Relaxed structures: P-43m Cu3NbSe4(100) on P4/nmm BiOCl(001)

2 cells of Cu3NbSe4(100) on 4 of BiOCl(001), with [011] along [100]; the film is strained by −2.1% and −2.1% in the plane and +1.2% along its normal. The learned potential PET-MAD placed the film on the substrate, for up to three pairs of terminations. DFT then relaxed up to 6 Å on each side of the interface, with the rest of the substrate held and the rest of the film rigid, and the same atoms of each slab alone.

The interface (24 Bi, 24 Cl, 24 Cu, 8 Nb, 24 O and 32 Se atoms), relaxed in r2SCAN+rVV10:
136
Lattice="7.7858 0 0 0 7.7858 0 0 0 57.6" pbc="T T F"
Cl 1.946 0.005 7.037
Cl 5.839 0.005 7.037
Cl 1.946 3.897 7.037
Cl 5.839 3.897 7.037
Bi 3.888 1.946 8.412
Bi 7.781 1.946 8.412
Bi 3.888 5.839 8.412
Bi 7.781 5.839 8.412
O 3.892 0.004 9.667
O 7.785 0.004 9.667
O 1.945 1.949 9.665
O 5.838 1.949 9.665
O 3.892 3.897 9.667
O 7.785 3.897 9.667
O 1.945 5.842 9.665
O 5.838 5.842 9.665
Bi 1.944 0.005 10.915
Bi 5.837 0.005 10.915
Bi 1.944 3.898 10.915
Bi 5.837 3.898 10.915
Cl 0 1.946 12.254
Cl 3.893 1.946 12.254
Cl 0 5.839 12.254
Cl 3.893 5.839 12.254
Cl 1.946 0 14.429
Cl 5.839 0 14.429
Cl 1.946 3.893 14.429
Cl 5.839 3.893 14.429
Bi 0 1.946 15.76
Bi 3.893 1.946 15.76
Bi 0 5.839 15.76
Bi 3.893 5.839 15.76
O 0 0 17.018
O 3.893 0 17.018
O 1.946 1.946 17.018
O 5.839 1.946 17.018
O 0 3.893 17.018
O 3.893 3.893 17.018
O 1.946 5.839 17.018
O 5.839 5.839 17.018
Bi 1.946 0 18.276
Bi 5.839 0 18.276
Bi 1.946 3.893 18.276
Bi 5.839 3.893 18.276
Cl 0 1.946 19.606
Cl 3.893 1.946 19.606
Cl 0 5.839 19.606
Cl 3.893 5.839 19.606
Cl 1.946 0 21.781
Cl 5.839 0 21.781
Cl 1.946 3.893 21.781
Cl 5.839 3.893 21.781
Bi 0.002 1.951 23.141
Bi 3.895 1.955 23.093
Bi 0.002 5.835 23.141
Bi 3.895 5.831 23.093
O 3.895 0 24.331
O 0.002 0 24.367
O 1.958 1.956 24.366
O 5.831 1.956 24.366
O 0.002 3.893 24.407
O 3.895 3.893 24.366
O 1.959 5.83 24.366
O 5.831 5.83 24.366
Bi 1.987 0 25.601
Bi 5.803 0 25.601
Bi 1.983 3.893 25.637
Bi 5.807 3.893 25.638
Cl 3.896 1.916 26.944
Cl 3.896 5.87 26.943
Cl 0.004 1.918 26.971
Cl 0.004 5.868 26.971
Cu 0.011 0 28.366
Se 1.908 3.892 29.532
Se 5.904 3.892 29.532
Se 2.014 -0.001 29.622
Se 5.795 7.784 29.624
Nb 3.906 3.892 30.91
Cu 1.921 1.994 31
Cu 5.891 1.994 31.001
Cu 1.922 5.79 30.999
Cu 5.891 5.788 31.001
Nb 0.013 7.785 31.07
Se 3.906 1.922 32.391
Se 3.906 5.862 32.39
Se 0.013 1.998 32.476
Se 0.014 5.785 32.476
Cu 3.907 3.892 33.795
Cu 0.014 7.785 33.849
Se 1.992 0.005 35.218
Se 1.93 3.887 35.22
Se 5.885 3.898 35.218
Se 5.823 7.78 35.22
Cu 1.958 1.945 36.668
Cu 5.856 1.945 36.654
Nb 3.908 3.889 36.66
Cu 1.963 5.838 36.654
Cu 5.851 5.838 36.668
Nb 0.015 7.782 36.66
Se 3.911 1.909 38.099
Se 0.005 1.977 38.102
Se 0.018 5.802 38.099
Se 3.898 5.87 38.102
Cu 3.905 3.889 39.505
Cu 0.012 7.782 39.505
Se 1.992 0.005 40.91
Se 1.93 3.887 40.911
Se 5.885 3.898 40.91
Se 5.823 7.78 40.911
Cu 5.856 1.945 42.346
Cu 1.963 5.838 42.346
Cu 1.958 1.945 42.36
Nb 3.908 3.889 42.352
Cu 5.851 5.838 42.36
Nb 0.015 7.782 42.352
Se 3.911 1.909 43.791
Se 0.005 1.977 43.794
Se 0.018 5.802 43.791
Se 3.898 5.87 43.794
Cu 3.905 3.889 45.196
Cu 0.012 7.782 45.196
Se 1.92 3.884 46.558
Se 5.895 3.888 46.554
Se 1.985 7.779 46.617
Se 5.83 7.78 46.622
Cu 1.926 1.964 48.02
Cu 5.899 1.97 48.016
Nb 3.91 3.886 47.964
Cu 1.922 5.806 48.015
Cu 5.896 5.806 48.022
Nb 0.017 7.779 48.097
Se 3.912 1.868 49.438
Se 3.904 5.907 49.434
Se 0.015 1.982 49.471
Se 0.016 5.79 49.471
Cu 3.889 3.889 50.566

The strained slab of P-43m Cu3NbSe4(100) alone (24 Cu, 8 Nb and 32 Se atoms), relaxed in r2SCAN+rVV10:
64
Lattice="7.7858 0 0 0 7.7858 0 0 0 35.84" pbc="T T F"
Cu 0.024 7.784 6.871
Se 1.921 3.889 7.95
Se 5.914 3.891 7.95
Se 2.039 7.782 7.992
Se 5.796 7.784 7.993
Nb 3.917 3.89 9.317
Cu 1.932 1.987 9.409
Cu 5.905 1.989 9.409
Cu 1.93 5.791 9.409
Cu 5.903 5.792 9.409
Nb 0.025 7.783 9.474
Se 3.918 1.913 10.797
Se 3.916 5.867 10.797
Se 0.025 1.992 10.88
Se 0.024 5.788 10.88
Cu 3.917 3.89 12.198
Cu 0.024 7.784 12.25
Se 2.002 0.004 13.622
Se 1.94 3.885 13.623
Se 5.895 3.897 13.622
Se 5.833 7.778 13.623
Cu 1.968 1.944 15.072
Cu 5.866 1.944 15.058
Nb 3.918 3.887 15.064
Cu 1.974 5.837 15.058
Cu 5.861 5.837 15.072
Nb 0.025 7.78 15.064
Se 3.921 1.907 16.503
Se 0.016 1.975 16.506
Se 0.028 5.8 16.503
Se 3.909 5.868 16.506
Cu 3.915 3.888 17.908
Cu 0.022 7.781 17.908
Se 2.002 0.004 19.313
Se 1.94 3.885 19.315
Se 5.895 3.897 19.313
Se 5.833 7.778 19.315
Cu 5.866 1.944 20.75
Cu 1.974 5.837 20.75
Cu 1.968 1.944 20.763
Nb 3.918 3.887 20.756
Cu 5.861 5.837 20.763
Nb 0.025 7.78 20.756
Se 3.921 1.907 22.194
Se 0.016 1.975 22.197
Se 0.028 5.8 22.194
Se 3.909 5.868 22.197
Cu 3.915 3.888 23.6
Cu 0.022 7.781 23.6
Se 1.931 3.883 24.962
Se 5.905 3.887 24.957
Se 1.995 7.777 25.021
Se 5.841 7.778 25.026
Cu 1.936 1.962 26.424
Cu 5.909 1.969 26.42
Nb 3.92 3.884 26.367
Cu 1.932 5.805 26.419
Cu 5.907 5.805 26.425
Nb 0.027 7.778 26.5
Se 3.922 1.867 27.842
Se 3.915 5.906 27.837
Se 0.026 1.981 27.874
Se 0.026 5.788 27.875
Cu 3.899 3.887 28.969
